Relaxed structures: Fm-3m TiN(100) on P213 CoSi(100)

2 cells of TiN(100) on 1 of CoSi(100), with [010] along [010]; the film is strained by +3.4% and +3.4% in the plane and −1.1% along its normal. The learned potential PET-MAD placed the film on the substrate, for up to three pairs of terminations. DFT then relaxed up to 6 Å on each side of the interface, with the rest of the substrate held and the rest of the film rigid, and the same atoms of each slab alone.

The interface (12 Co, 12 N, 12 Si and 12 Ti atoms), relaxed in r2SCAN+rVV10:
48
Lattice="4.3759 0 0 0 4.3759 0 0 0 38.4" pbc="T T F"
Si 2.671 2.561 7.187
Co 0.473 1.757 7.254
Si 0.418 3.941 7.83
Co 2.644 0.418 8.063
Si 3.968 1.772 9.329
Co 1.739 2.651 9.342
Si 1.769 0.405 10.144
Co 3.916 3.902 10.223
Co 0.455 1.722 11.476
Si 2.596 2.591 11.516
Si 0.41 3.966 12.33
Co 2.644 0.456 12.376
Si 3.966 1.778 13.699
Co 1.732 2.644 13.653
Si 1.779 0.408 14.511
Co 3.921 3.918 14.56
Co 0.45 1.716 15.838
Si 2.6 2.596 15.883
Si 0.394 3.957 16.703
Co 2.647 0.451 16.755
Co 1.716 2.686 17.99
Si 3.979 1.743 18.092
Si 1.727 0.571 18.907
Co 3.901 3.869 18.985
N 1.746 1.068 20.764
Ti 1.755 3.204 20.823
Ti 3.936 1.145 20.882
N 3.933 3.286 20.854
Ti 1.75 1.067 22.907
N 3.937 1.07 22.886
N 1.751 3.269 22.876
Ti 3.937 3.278 22.908
N 1.749 1.073 24.984
Ti 3.938 1.079 24.971
Ti 1.75 3.253 24.971
N 3.937 3.267 24.976
N 3.939 1.072 27.038
N 1.751 3.26 27.038
Ti 1.748 1.073 27.06
Ti 3.936 3.261 27.06
N 1.751 1.071 29.142
Ti 3.938 1.071 29.122
Ti 1.75 3.259 29.122
N 3.939 3.259 29.142
Ti 1.752 1.07 31.091
Ti 3.94 3.258 31.091
N 3.941 1.073 31.242
N 1.753 3.26 31.242

The strained slab of Fm-3m TiN(100) alone (12 N and 12 Ti atoms), relaxed in r2SCAN+rVV10:
24
Lattice="4.3759 0 0 0 4.3759 0 0 0 24" pbc="T T F"
N 1.752 1.065 6.776
N 3.94 3.253 6.776
Ti 3.94 1.065 6.916
Ti 1.752 3.253 6.916
Ti 1.753 1.065 8.913
N 3.941 1.065 8.86
N 1.752 3.253 8.86
Ti 3.941 3.253 8.913
N 1.753 1.065 10.986
Ti 3.941 1.065 10.954
Ti 1.753 3.253 10.954
N 3.941 3.253 10.986
N 3.943 1.065 13.031
N 1.755 3.253 13.031
Ti 1.751 1.065 13.053
Ti 3.939 3.253 13.053
N 1.754 1.063 15.135
Ti 3.941 1.064 15.115
Ti 1.753 3.252 15.115
N 3.942 3.251 15.135
Ti 1.755 1.062 17.084
Ti 3.943 3.25 17.084
N 3.944 1.065 17.235
N 1.756 3.253 17.235
